Relaxed structures from a DFT study of an O vacancy near the interface of SiO2 on Si(110)

They can include metastable forms and reference structures, such as a clean host or a free molecule. Learned potentials proposed many of the starting structures, and made any amorphous part.

A periodic cell (H12O145Si304, charge +1, net moment 1 μB), relaxed in HSE06:
461
Lattice="10.8886 11.5491 0 -10.8886 11.5491 0 -0.1241 0.8352 31.0585" pbc="T T T"
Si 1.602 4.155 0.481
Si 2.92 6.188 0.528
Si 1.601 15.607 0.515
Si -2.96 6.043 0.629
Si -9.341 11.867 0.648
Si 7.905 13.696 0.625
Si -2.987 13.768 0.626
Si 1.374 7.913 0.722
Si 1.431 11.856 0.668
Si 2.921 13.653 0.739
Si -2.945 17.636 0.662
Si 2.891 17.587 0.711
Si 1.474 19.445 0.739
Si -8.126 9.867 0.756
Si -2.842 9.927 0.813
Si 2.66 9.875 0.787
Si -4.255 11.783 0.825
Si -7.954 13.776 0.775
Si -4.205 8.024 0.859
Si 6.747 8.069 0.943
Si 8.17 9.905 0.902
Si 6.689 11.693 0.857
Si -4.258 15.718 0.885
Si 6.635 15.651 0.878
Si -1.354 2.216 2.404
Si 0.072 4.148 2.396
Si -1.39 6.024 2.445
Si -1.409 13.776 2.437
Si 0.059 15.652 2.409
Si -1.345 17.582 2.442
Si 0.051 0.319 2.514
Si -0.045 11.853 2.525
Si 4.07 6.071 2.615
Si -0.047 7.955 2.591
Si -1.377 9.906 2.631
Si 0.021 19.498 2.594
Si -6.858 9.885 2.727
Si 3.985 9.882 2.731
Si 4.091 17.581 2.725
Si -1.273 21.469 2.699
Si -5.486 7.983 2.793
Si 5.385 8.004 2.805
Si -5.52 11.814 2.771
Si 5.369 11.77 2.762
Si 4.088 13.729 2.752
Si -6.823 13.764 2.801
Si -5.508 15.695 2.813
Si 5.405 15.656 2.823
Si 8.213 13.749 4.434
Si 1.295 4.138 4.457
Si -2.697 6.033 4.465
Si 2.66 6.058 4.502
Si 1.288 7.963 4.543
Si -9.571 11.842 4.525
Si 1.282 11.834 4.509
Si -2.71 13.764 4.458
Si 1.301 15.669 4.46
Si -2.682 17.591 4.455
Si -4.051 7.963 4.616
Si 6.846 7.971 4.616
Si -8.236 9.901 4.596
Si -2.717 9.902 4.572
Si 2.621 9.899 4.603
Si 8.2 9.901 4.585
Si -4.064 11.831 4.587
Si 6.843 11.821 4.574
Si 2.647 13.743 4.579
Si -8.241 13.769 4.625
Si -4.056 15.69 4.612
Si 6.85 15.658 4.621
Si 2.667 17.585 4.572
Si 1.323 19.509 4.561
Si -1.375 2.197 6.411
Si -0.027 4.13 6.414
Si -1.387 6.046 6.43
Si 4.058 6.051 6.426
Si -1.389 13.754 6.42
Si -0.028 15.673 6.416
Si -1.379 17.6 6.427
Si -0.022 0.276 6.462
Si -5.461 7.967 6.499
Si -0.035 7.968 6.482
Si 5.431 7.971 6.498
Si -6.823 9.901 6.483
Si -1.379 9.899 6.493
Si 4.062 9.901 6.475
Si -5.462 11.834 6.483
Si -0.038 11.83 6.459
Si 5.433 11.828 6.469
Si 4.06 13.748 6.47
Si -6.823 13.763 6.497
Si -5.455 15.684 6.498
Si 5.438 15.664 6.499
Si 4.068 17.585 6.47
Si -0.023 19.518 6.487
Si -1.369 21.447 6.514
Si 1.343 4.127 8.345
Si 8.143 13.747 8.343
Si 1.342 15.673 8.349
Si -2.756 6.049 8.356
Si 2.708 6.05 8.362
Si -4.114 7.973 8.423
Si 1.35 7.974 8.388
Si 6.774 7.973 8.43
Si -8.177 9.899 8.41
Si -2.756 9.899 8.4
Si 2.71 9.9 8.406
Si 8.133 9.897 8.411
Si -9.537 11.825 8.382
Si -4.111 11.828 8.403
Si 1.347 11.825 8.375
Si 6.779 11.825 8.398
Si 2.704 13.749 8.389
Si -8.183 13.754 8.407
Si -2.753 13.753 8.352
Si -4.109 15.68 8.414
Si 6.782 15.668 8.415
Si -2.75 17.602 8.357
Si 2.709 17.593 8.389
Si 1.354 19.52 8.399
Si -1.381 2.198 10.266
Si -0.025 4.129 10.267
Si -1.384 6.055 10.27
Si 4.06 6.052 10.299
Si -5.468 7.975 10.349
Si -0.015 7.974 10.312
Si -6.827 9.899 10.342
Si -1.377 9.896 10.306
Si 4.061 9.898 10.34
Si -10.911 11.82 10.3
Si -5.471 11.824 10.322
Si -0.022 11.822 10.297
Si 5.417 11.823 10.319
Si -1.383 13.748 10.27
Si 4.056 13.748 10.316
Si -6.831 13.75 10.327
Si -5.472 15.676 10.328
Si -0.027 15.677 10.273
Si 5.418 15.671 10.329
Si -1.384 17.606 10.276
Si 4.063 17.599 10.314
Si -0.015 19.524 10.319
Si -1.38 21.445 10.317
Si 5.421 7.974 10.359
Si 1.331 4.133 12.197
Si -2.744 6.055 12.194
Si 2.698 6.054 12.217
Si 1.337 7.976 12.249
Si -2.73 9.898 12.229
Si 8.154 9.895 12.239
Si -9.561 11.814 12.233
Si -4.098 11.813 12.228
Si 1.332 11.814 12.231
Si 6.787 11.812 12.229
Si -8.212 13.746 12.228
Si -2.748 13.747 12.192
Si 2.676 13.748 12.221
Si 8.14 13.745 12.187
Si -4.102 15.677 12.235
Si 1.329 15.683 12.203
Si 6.788 15.675 12.235
Si -2.745 17.605 12.202
Si 2.695 17.603 12.224
Si -4.101 7.985 12.27
Si 6.783 7.983 12.291
Si -8.191 9.901 12.267
Si 2.7 9.898 12.268
Si 1.336 19.528 12.256
Si -1.371 2.192 14.087
Si -0.03 4.124 14.115
Si -1.389 6.06 14.108
Si 4.082 6.069 14.126
Si -5.469 11.823 14.14
Si 5.414 11.822 14.142
Si -6.823 13.731 14.118
Si -1.366 13.744 14.089
Si 4.066 13.733 14.112
Si -5.482 15.662 14.144
Si -0.029 15.677 14.126
Si 5.405 15.664 14.143
Si -1.392 17.612 14.119
Si 4.08 17.62 14.125
Si -5.474 7.996 14.199
Si -0.022 7.975 14.18
Si 5.419 7.991 14.236
Si -6.851 9.905 14.216
Si -1.388 9.892 14.162
Si 4.039 9.9 14.221
Si -0.023 11.818 14.157
Si -0.024 19.526 14.188
Si -1.399 21.437 14.174
Si -0.032 23.362 14.158
Si 1.457 4.104 15.943
Si -2.821 6.053 15.967
Si 2.712 6.066 16.02
Si -2.814 9.905 16.04
Si -4.1 11.857 16.046
Si 8.198 13.747 16.013
Si -2.673 13.753 16.02
Si -4.099 15.643 16.039
Si 6.781 15.644 16.044
Si 1.458 15.659 15.958
Si -2.815 17.603 15.988
Si 2.713 17.62 16.021
Si 1.296 7.966 16.145
Si 8.063 9.9 16.055
Si -9.578 11.843 16.096
Si 1.323 11.853 16.097
Si 6.775 11.851 16.054
Si -8.128 13.709 16.054
Si 2.77 13.718 16.054
Si -4.184 7.988 16.178
Si 6.695 7.98 16.244
Si -8.228 9.899 16.162
Si 2.659 9.901 16.163
Si 1.292 19.518 16.153
Si 0.163 4.186 17.838
Si -1.392 5.935 17.783
Si -1.385 17.485 17.807
Si -1.266 2.329 17.908
Si -1.48 9.965 17.945
Si -1.247 13.887 17.923
Si 0.188 15.748 17.873
Si 4.022 5.966 17.962
Si -0.219 7.961 17.987
Si -5.437 11.794 17.981
Si -0.056 11.823 18.027
Si 5.446 11.795 17.999
Si -6.77 13.728 17.988
Si 4.121 13.734 17.995
Si -5.432 15.651 17.984
Si 5.458 15.66 18.002
Si 4.033 17.537 17.954
Si -0.226 19.52 17.997
Si -1.501 21.512 17.964
Si -0.068 23.37 18.032
Si -5.606 7.942 18.143
Si -6.907 9.977 18.143
Si 5.232 7.938 18.223
Si 3.967 9.981 18.154
O -2.303 5.512 19.098
O -2.29 14.314 19.129
O 8.588 14.31 19.12
O -2.312 17.064 19.113
H -7.666 13.739 19.181
H 3.211 13.745 19.178
O 0.972 4.316 19.284
O 3.089 5.878 19.31
O -2.357 10.103 19.341
O 8.482 10.06 19.349
O -4.476 11.697 19.314
O 6.403 11.698 19.338
O 1.013 15.897 19.312
O 3.094 17.506 19.302
O -10.034 11.629 19.381
O 0.836 11.603 19.398
O -4.522 15.669 19.366
O 6.373 15.681 19.383
O -7.769 10.299 19.525
O 3.107 10.291 19.543
O -4.797 7.672 19.573
Si -2.929 4.141 19.691
O 5.878 7.684 19.74
Si -2.942 15.687 19.692
Si 1.886 5.295 20.198
Si -3.47 10.846 20.239
Si 1.907 16.916 20.208
Si 0.274 7.898 20.268
Si 1.737 10.647 20.342
Si -9.128 10.683 20.333
Si 7.397 10.83 20.261
Si 0.269 19.499 20.278
O 1.042 9.248 20.743
O 1.046 20.845 20.735
O 1.037 6.548 20.762
O 1.029 18.147 20.767
H -1.047 7.914 20.921
H -1.049 19.517 20.938
Si -4.768 8.174 21.101
O -4.232 9.698 21.086
O 6.609 9.726 21.142
O -2.574 4.136 21.243
Si 6.001 8.234 21.248
O -2.827 11.891 21.29
O 8.082 11.851 21.307
O -2.625 15.679 21.252
O 2.464 4.474 21.453
O 2.521 16.166 21.491
O -8.94 11.486 21.712
O -6.244 8.18 21.781
O 1.898 11.419 21.75
O -3.882 7.209 22.076
O 4.581 8.344 22.05
O 2.991 13.69 22.182
O -3.974 18.808 22.189
O -7.77 13.636 22.409
O -5.957 15.54 22.353
O 4.951 15.481 22.356
Si -7.547 15.231 22.524
Si 3.349 15.235 22.481
Si -2.141 4.603 22.704
Si -2.193 16.159 22.706
O -1.69 6.163 22.797
Si -3.218 12.381 22.778
Si 7.736 12.366 22.794
O 6.626 13.53 22.786
O -4.299 13.569 22.788
O -1.741 17.721 22.769
Si -8.796 12.512 22.945
Si 2.043 12.577 22.858
O -0.902 3.731 23.233
O -0.96 15.277 23.239
Si -2.773 7.275 23.271
Si -2.795 18.828 23.313
O 0.74 1.701 23.447
Si -6.423 8.296 23.383
O -2.465 8.871 23.439
O 0.664 13.236 23.392
Si 6.107 14.937 23.362
Si -4.827 14.971 23.376
O 9.077 12.837 23.52
O -2.431 20.411 23.506
O -3.509 4.364 23.564
O -3.894 11.158 23.555
O -1.884 12.818 23.554
O -3.546 15.939 23.586
Si 4.496 8.441 23.667
O -7.677 9.221 23.745
O 7.104 11.175 23.662
Si -0.717 13.844 23.949
Si -0.652 2.305 23.957
O -5.059 8.899 24.027
O 2.949 15.47 24.049
O 4.164 18.371 24.01
O 2.931 4.076 24.05
O 5.909 8.96 24.237
O 3.339 9.428 24.183
Si -3.664 9.709 24.181
O -8.215 11.715 24.231
O 2.75 11.948 24.174
O 4.208 6.982 24.307
Si 7.32 9.729 24.296
H 0.534 9.652 24.45
H 0.395 20.668 24.564
O 0.786 21.541 24.585
Si -8.508 10.202 24.727
O -3.04 6.852 24.833
O -5.561 14.826 24.82
O 5.388 14.789 24.82
O -3 18.384 24.875
Si 2.525 10.565 24.974
O 0.967 10.177 25.123
Si -7.018 15.316 25.34
Si 3.933 15.275 25.323
Si 3.641 18.2 25.533
O -0.776 2.533 25.566
O -0.789 14.073 25.562
O 2.044 18.492 25.618
O 2.001 6.98 25.718
O -3.293 9.935 25.736
Si 3.606 6.685 25.795
O 7.67 9.922 25.861
O -0.621 7.194 25.994
O -0.533 18.686 25.984
O -1.793 4.887 26.106
Si -2.081 6.476 26.084
O 3.986 16.707 26.077
Si -2.022 18.032 26.115
O 3.947 5.146 26.188
O -1.739 16.446 26.176
O -8.036 9.943 26.26
H -4.224 12.262 26.281
H 7.669 12.4 26.29
O 3.367 14.1 26.302
O -7.65 14.153 26.253
O -6.499 7.782 26.397
O 3.044 10.774 26.512
Si -1.421 3.448 26.732
Si 0.888 18.509 26.742
Si 0.789 7.064 26.777
Si -4.136 10.883 26.759
Si 7.163 11.14 26.798
Si -1.387 14.987 26.758
O -5.595 10.253 26.912
O 5.542 11.235 26.881
Si -6.814 9.235 27.046
O -2.807 6.954 27.439
O 8.112 14.388 27.392
O -2.717 18.608 27.446
O -2.743 14.446 27.456
Si 4.182 10.883 27.611
O -9.497 12.797 27.589
O 1.355 12.752 27.59
O 1.062 17.158 27.593
O 0.849 5.761 27.701
Si 2.658 13.661 27.652
Si -8.235 13.792 27.7
O 1.036 8.3 27.778
O 1.089 19.713 27.785
O -0.419 3.571 27.996
O -0.306 15.052 27.972
O -3.44 10.848 28.218
O 7.577 10.817 28.327
O 2.175 3.606 28.438
O -1.062 12.012 28.372
O 9.925 11.954 28.426
O 3.826 12.535 28.446
O -1.228 9.413 28.502
O 2.287 14.982 28.488
Si 0.8 4.438 28.591
O -7.029 8.911 28.619
O 4.252 9.614 28.588
O -7.135 13.03 28.611
Si 0.924 15.9 28.57
O -1.12 20.901 28.556
O -3.763 4.895 28.695
O 5.892 7.429 28.745
O 5.867 14.179 28.741
Si 7.354 14.865 28.733
O -3.74 16.608 28.67
Si -3.553 6.487 28.78
Si -10.278 12.053 28.783
Si 0.486 12.092 28.799
Si -3.49 15.022 28.774
Si -3.555 18.202 28.756
O -5.013 7.163 28.876
Si 0.316 9.166 28.908
Si -2.001 10.782 28.887
O -4.957 14.381 28.854
Si 0.442 20.655 28.904
O 1.186 22.094 28.932
O 1.081 10.6 28.988
Si 9.03 10.723 28.987
Si 4.848 8.386 29.543
Si -6.151 8.015 29.643
Si 4.855 13.332 29.645
Si -6.084 13.604 29.69
O 0.593 4.824 30.146
O -2.637 6.853 30.078
O 8.19 14.459 30.064
O -2.607 14.658 30.096
O 0.708 16.353 30.098
O -2.696 18.551 30.094
O 3.675 7.475 30.218
O -10.141 12.822 30.199
O 0.66 12.877 30.198
O 0.38 8.534 30.386
O 3.747 18.564 30.441
O 0.531 20.028 30.383
O -2.076 10.866 30.489
O 5.637 12.257 30.521
O 3.875 14.217 30.533
O 8.949 10.792 30.586
O -5.367 12.445 30.555
O -5.395 9.004 30.666
O 5.655 9.156 30.689
H -7.326 10.697 30.66
H 3.473 10.726 30.701
O -6.876 14.588 30.696
H 5.504 16.489 30.837
H -5.355 16.657 30.821

A periodic cell (H12O145Si304), relaxed in HSE06:
461
Lattice="10.8886 11.5491 0 -10.8886 11.5491 0 -0.1241 0.8352 31.0585" pbc="T T T"
Si 1.489 4.072 0.561
Si 1.513 11.848 0.634
Si -9.392 11.854 0.625
Si 7.92 13.701 0.649
Si 1.52 15.627 0.552
Si -2.932 17.627 0.645
Si 2.851 5.998 0.726
Si -2.938 6.073 0.652
Si 1.45 7.874 0.673
Si 2.729 9.847 0.719
Si -8.167 9.86 0.727
Si -2.946 13.674 0.664
Si 2.852 17.586 0.689
Si 1.431 19.445 0.678
Si 6.642 8.008 0.806
Si -2.841 9.924 0.82
Si 8.03 9.908 0.776
Si -7.993 13.741 0.782
Si 2.909 13.736 0.793
Si -4.212 8.024 0.868
Si -4.283 11.755 0.859
Si 6.615 11.755 0.851
Si -4.19 15.658 0.859
Si 6.667 15.673 0.867
Si 0.022 15.655 2.444
Si -0.003 0.28 2.494
Si -1.397 2.184 2.453
Si 0.008 4.1 2.456
Si -1.378 6.03 2.46
Si -0.005 7.943 2.549
Si 0.016 11.826 2.507
Si -1.376 13.729 2.46
Si -1.375 17.581 2.456
Si -1.351 9.893 2.624
Si -0.013 19.498 2.554
Si -1.369 21.437 2.593
Si 4.064 6.019 2.728
Si -6.904 9.872 2.714
Si 3.987 9.871 2.708
Si 4.061 17.582 2.707
Si -5.514 7.984 2.787
Si 5.368 7.979 2.752
Si -5.56 11.789 2.786
Si 5.338 11.787 2.781
Si 4.055 13.748 2.808
Si -6.842 13.75 2.8
Si -5.481 15.655 2.786
Si 5.395 15.664 2.798
Si 1.278 4.115 4.484
Si -2.705 6.036 4.465
Si 1.293 7.951 4.534
Si 8.176 9.887 4.543
Si -9.606 11.817 4.505
Si 1.294 11.817 4.516
Si -2.705 13.732 4.463
Si 8.174 13.734 4.461
Si 1.282 15.668 4.48
Si -2.706 17.582 4.459
Si 1.289 19.504 4.534
Si 2.647 6.03 4.577
Si -4.065 7.962 4.606
Si 6.82 7.959 4.577
Si -8.263 9.886 4.593
Si -2.709 9.888 4.56
Si 2.631 9.883 4.592
Si -4.072 11.808 4.583
Si 6.814 11.806 4.584
Si -8.263 13.744 4.622
Si 2.629 13.746 4.626
Si -4.053 15.658 4.603
Si 6.833 15.664 4.608
Si 2.647 17.585 4.563
Si -1.395 2.187 6.422
Si -0.046 4.117 6.431
Si -1.395 6.043 6.431
Si -1.39 13.736 6.425
Si -0.044 15.668 6.427
Si -1.397 17.592 6.427
Si -0.041 0.266 6.453
Si 4.056 6.034 6.468
Si -5.468 7.963 6.495
Si -0.037 7.96 6.473
Si 5.423 7.96 6.479
Si -6.836 9.891 6.475
Si -1.384 9.888 6.494
Si 4.054 9.887 6.474
Si -5.467 11.817 6.481
Si -0.036 11.814 6.46
Si 5.419 11.816 6.481
Si -6.836 13.742 6.491
Si 4.055 13.744 6.495
Si -5.46 15.662 6.49
Si 5.427 15.666 6.494
Si 4.054 17.586 6.461
Si -0.04 19.509 6.472
Si -1.388 21.436 6.479
Si 1.336 4.118 8.354
Si -2.76 6.046 8.359
Si 2.703 6.04 8.39
Si -4.12 7.968 8.421
Si 1.345 7.965 8.387
Si 6.768 7.967 8.409
Si -8.185 9.892 8.405
Si -2.759 9.89 8.402
Si 2.705 9.89 8.405
Si 8.129 9.89 8.39
Si -9.547 11.817 8.371
Si -4.117 11.817 8.403
Si 1.344 11.816 8.378
Si 6.771 11.816 8.401
Si -8.19 13.743 8.404
Si -2.755 13.741 8.355
Si 2.699 13.745 8.406
Si 8.131 13.741 8.352
Si -4.114 15.665 8.408
Si 1.335 15.668 8.352
Si 6.775 15.667 8.41
Si -2.76 17.593 8.355
Si 2.702 17.59 8.385
Si 1.344 19.515 8.385
Si -1.385 2.193 10.269
Si -0.029 4.124 10.275
Si 4.06 6.046 10.314
Si -1.387 6.051 10.273
Si -5.47 7.972 10.349
Si -0.017 7.97 10.313
Si 5.419 7.971 10.341
Si -6.832 9.894 10.337
Si -1.38 9.891 10.309
Si 4.057 9.892 10.338
Si -10.913 11.817 10.294
Si -5.474 11.818 10.322
Si -0.023 11.816 10.3
Si 5.414 11.818 10.321
Si -6.834 13.744 10.324
Si -1.384 13.742 10.272
Si 4.055 13.744 10.325
Si -5.473 15.668 10.326
Si -0.029 15.673 10.274
Si 5.415 15.67 10.327
Si -1.387 17.6 10.271
Si 4.059 17.596 10.311
Si -0.018 19.519 10.31
Si -1.381 21.44 10.298
Si 1.331 4.131 12.202
Si -2.743 6.054 12.198
Si 2.699 6.052 12.228
Si -2.728 9.895 12.236
Si 8.159 9.894 12.223
Si -9.557 11.813 12.226
Si -4.098 11.81 12.228
Si 1.332 11.812 12.233
Si 6.79 11.809 12.226
Si -8.21 13.746 12.227
Si -2.746 13.743 12.195
Si 2.678 13.745 12.229
Si 8.141 13.743 12.191
Si -4.099 15.674 12.233
Si 1.332 15.681 12.201
Si 6.789 15.675 12.233
Si -2.742 17.603 12.197
Si 2.699 17.601 12.225
Si 1.337 19.524 12.248
Si -4.101 7.984 12.271
Si 1.337 7.975 12.252
Si 6.788 7.982 12.264
Si -8.189 9.898 12.265
Si 2.7 9.897 12.267
Si -1.364 2.194 14.086
Si -0.025 4.127 14.122
Si -1.386 6.063 14.112
Si 4.085 6.071 14.13
Si -5.466 11.823 14.14
Si 5.421 11.822 14.139
Si -6.815 13.734 14.115
Si -1.361 13.742 14.091
Si 4.073 13.734 14.116
Si -5.474 15.665 14.144
Si -0.024 15.675 14.121
Si 5.413 15.665 14.144
Si -1.385 17.611 14.112
Si 4.087 17.621 14.127
Si -5.466 7.997 14.205
Si -0.018 7.976 14.186
Si 5.42 7.995 14.198
Si -6.847 9.905 14.214
Si -1.386 9.891 14.172
Si 4.041 9.903 14.216
Si -0.018 11.815 14.163
Si -0.017 19.525 14.182
Si -1.386 21.44 14.155
Si -0.021 23.366 14.152
Si 1.465 4.112 15.95
Si 1.466 15.66 15.947
Si -2.809 6.058 15.978
Si 2.72 6.072 16.028
Si 8.083 9.907 16.035
Si -4.096 11.858 16.045
Si 6.791 11.856 16.043
Si -2.668 13.752 16.023
Si 8.216 13.754 16.015
Si -4.091 15.646 16.042
Si 6.795 15.646 16.041
Si -2.809 17.608 15.978
Si 2.721 17.62 16.023
Si -2.805 9.91 16.058
Si -9.56 11.854 16.09
Si 1.333 11.85 16.101
Si -8.115 13.72 16.052
Si 2.776 13.718 16.055
Si 1.303 19.518 16.147
Si -4.179 7.992 16.19
Si 1.297 7.97 16.154
Si 6.709 7.99 16.18
Si -8.222 9.903 16.16
Si 2.67 9.897 16.167
Si -1.378 5.945 17.797
Si 0.182 15.757 17.849
Si -1.38 17.498 17.799
Si -1.244 2.342 17.912
Si 0.188 4.203 17.858
Si -1.237 13.888 17.922
Si -1.462 21.521 17.934
Si 4.044 5.98 17.962
Si -0.214 7.974 18.005
Si -1.47 9.984 17.969
Si -5.431 11.801 17.98
Si -0.03 11.831 18.043
Si 5.456 11.793 17.98
Si -6.76 13.737 17.989
Si 4.133 13.734 17.992
Si -5.417 15.658 17.995
Si 5.472 15.659 17.996
Si 4.043 17.53 17.957
Si -0.201 19.523 18.001
Si -0.042 23.384 18.024
Si -6.905 9.988 18.145
Si -5.613 7.948 18.152
Si 5.292 7.939 18.151
Si 3.989 9.973 18.153
O -2.298 5.519 19.104
O -2.276 14.316 19.131
O 8.601 14.318 19.117
O -2.29 17.063 19.111
H -7.66 13.745 19.179
H 3.231 13.742 19.181
O 1.014 4.342 19.294
O 3.12 5.92 19.317
O 8.536 10.095 19.32
O -4.474 11.708 19.314
O 6.417 11.689 19.31
O 0.997 15.914 19.288
O 3.121 17.465 19.314
O -2.343 10.14 19.365
O -10.027 11.637 19.385
O 0.877 11.622 19.403
O -4.502 15.675 19.373
O 6.383 15.68 19.377
O -7.756 10.325 19.529
O 3.138 10.294 19.542
O -4.818 7.691 19.589
O 6.112 7.67 19.574
Si -2.922 4.145 19.693
Si -2.919 15.691 19.7
Si 1.922 5.329 20.212
Si 7.437 10.846 20.227
Si 1.913 16.893 20.204
Si 0.295 7.926 20.285
Si -9.112 10.707 20.347
Si -3.471 10.873 20.256
Si 0.31 19.506 20.286
Si 1.778 10.669 20.358
O 1.067 9.275 20.741
O 1.074 20.86 20.747
O 1.06 6.574 20.771
O 1.076 18.153 20.767
H -1.024 7.94 20.942
H -1.009 19.516 20.944
Si -4.791 8.202 21.116
Si 6.166 8.165 21.105
O -4.229 9.716 21.092
O 6.686 9.696 21.084
O -2.568 4.136 21.244
O 8.1 11.909 21.244
O -2.859 11.932 21.31
O -2.589 15.685 21.256
O 2.512 4.525 21.47
O 2.481 16.072 21.461
O -8.918 11.53 21.715
O 4.704 8.146 21.812
O -6.27 8.24 21.787
O 1.962 11.45 21.751
O -3.924 7.221 22.087
O -3.818 18.752 22.06
O 4.935 15.519 22.34
O -7.781 13.7 22.45
O 3.065 13.656 22.355
O -5.922 15.559 22.39
Si 3.341 15.238 22.514
Si -7.519 15.289 22.566
Si -2.16 4.616 22.71
Si 7.725 12.407 22.735
O 6.61 13.565 22.749
Si -2.131 16.138 22.714
O -1.721 6.18 22.791
Si -3.213 12.394 22.818
O -1.639 17.688 22.801
O -4.29 13.585 22.883
Si 2.096 12.515 22.957
Si -8.801 12.559 22.957
O -0.916 3.757 23.248
O -0.912 15.225 23.221
Si -2.81 7.278 23.28
Si -2.714 18.815 23.26
O 0.715 1.72 23.437
Si -6.456 8.347 23.392
Si 4.534 8.367 23.404
Si -4.796 15.013 23.431
Si 6.078 14.959 23.354
O -2.385 20.408 23.402
O -2.492 8.868 23.453
O 7.08 11.171 23.507
O 9.048 12.866 23.503
O 0.711 13.187 23.456
O -3.532 4.38 23.558
O -3.895 11.164 23.575
O -1.857 12.795 23.57
O -3.49 15.953 23.592
O 3.297 9.349 23.662
O -7.696 9.29 23.758
Si -0.676 2.322 23.959
O -5.083 8.925 24.039
O 5.914 8.954 24.027
Si -0.676 13.807 23.97
O 2.937 15.596 24.05
O 4.1 18.425 23.997
O 2.971 4.173 24.084
Si 7.335 9.735 24.142
O 4.204 6.983 24.176
Si -3.677 9.715 24.202
O -8.217 11.778 24.251
O 2.753 11.8 24.261
H 0.584 9.159 24.628
O 0.784 21.622 24.633
H 0.366 20.762 24.653
O -3.083 6.844 24.837
O 0.955 10.029 24.765
Si -8.507 10.268 24.76
Si 2.552 10.271 24.764
O 5.346 14.807 24.8
O -3.008 18.411 24.823
O -5.529 14.951 24.884
Si 3.907 15.339 25.33
Si -6.981 15.478 25.393
Si 3.614 18.241 25.534
O -0.792 2.543 25.566
O 1.974 6.967 25.647
O -0.767 14.073 25.571
Si 3.613 6.849 25.693
O 7.74 9.98 25.683
O 2.012 18.486 25.661
O -3.305 9.93 25.757
O -0.631 7.134 25.923
O -0.586 18.672 25.948
O -1.867 4.874 26.128
Si -2.112 6.468 26.081
O -1.833 16.407 26.129
O 4.027 16.775 26.076
Si -2.069 18.004 26.081
O 4.015 5.345 26.191
O 3.222 9.964 26.22
O -8.008 10.016 26.284
H 6.018 11.767 26.338
H -4.233 12.259 26.281
O 3.272 14.232 26.303
O -7.641 14.338 26.319
O -6.514 7.837 26.368
Si -1.446 3.441 26.744
Si 0.774 7.045 26.725
Si -1.42 14.969 26.747
Si 0.821 18.569 26.745
Si 6.692 10.546 26.791
Si -4.119 10.893 26.789
Si 4.126 8.804 26.947
O 5.641 9.349 27.018
O -5.573 10.263 26.999
Si -6.811 9.264 27.07
O -2.783 7.031 27.435
O -2.731 14.3 27.436
O 8.126 14.334 27.433
O -2.774 18.553 27.426
O 0.983 8.344 27.645
O 1.394 12.837 27.592
O -9.499 12.879 27.599
O 0.858 5.8 27.725
Si 2.665 13.819 27.728
Si -8.238 13.879 27.736
O 0.903 17.308 27.719
O 1.015 19.851 27.69
O -0.419 3.611 27.985
O -0.393 15.131 27.988
O -3.388 10.891 28.227
O 7.479 10.86 28.163
O 9.871 12.025 28.349
O -1 12.019 28.379
O 2.156 3.656 28.526
O 3.79 8.522 28.522
O 2.189 15.163 28.498
O -1.198 20.978 28.497
Si 0.773 4.483 28.628
O -7.036 8.873 28.628
O -1.201 9.427 28.551
O 3.76 13.031 28.621
O -7.122 13.091 28.606
Si 0.81 15.993 28.621
O -3.505 4.943 28.729
Si -3.487 6.539 28.796
Si -10.341 12.124 28.751
Si 0.565 12.11 28.769
Si -3.382 14.852 28.815
Si 7.454 14.896 28.797
O -3.345 16.447 28.768
Si -3.435 18.037 28.802
O -4.999 7.113 28.881
Si 0.367 9.179 28.862
O 1.131 10.604 28.943
Si -1.951 10.814 28.908
Si 8.918 10.807 28.852
O -4.929 14.422 28.903
O 5.932 14.393 28.89
O -4.991 18.482 28.887
Si 0.363 20.736 28.853
O 1.12 22.166 28.906
Si 4.747 7.807 29.622
Si -6.144 7.973 29.641
Si -6.077 13.635 29.709
Si 4.802 13.602 29.711
O -2.614 6.976 30.102
O -2.563 14.374 30.139
O 8.3 14.46 30.12
O -2.593 18.548 30.098
O 0.528 4.854 30.183
O -10.217 12.857 30.191
O 0.701 12.867 30.195
O 0.567 16.374 30.172
O 0.516 8.479 30.307
O 0.478 20.074 30.319
O 3.743 18.533 30.442
O 3.784 6.863 30.512
O -2.068 10.901 30.509
O 8.784 10.891 30.454
O 5.492 8.892 30.562
H -7.344 10.698 30.648
H 3.556 10.672 30.642
O 5.512 12.435 30.569
O -5.375 12.46 30.567
O -5.387 8.969 30.658
O -6.898 14.592 30.72
O 3.991 14.569 30.72
H -5.267 16.524 30.783
H 5.581 16.563 30.798
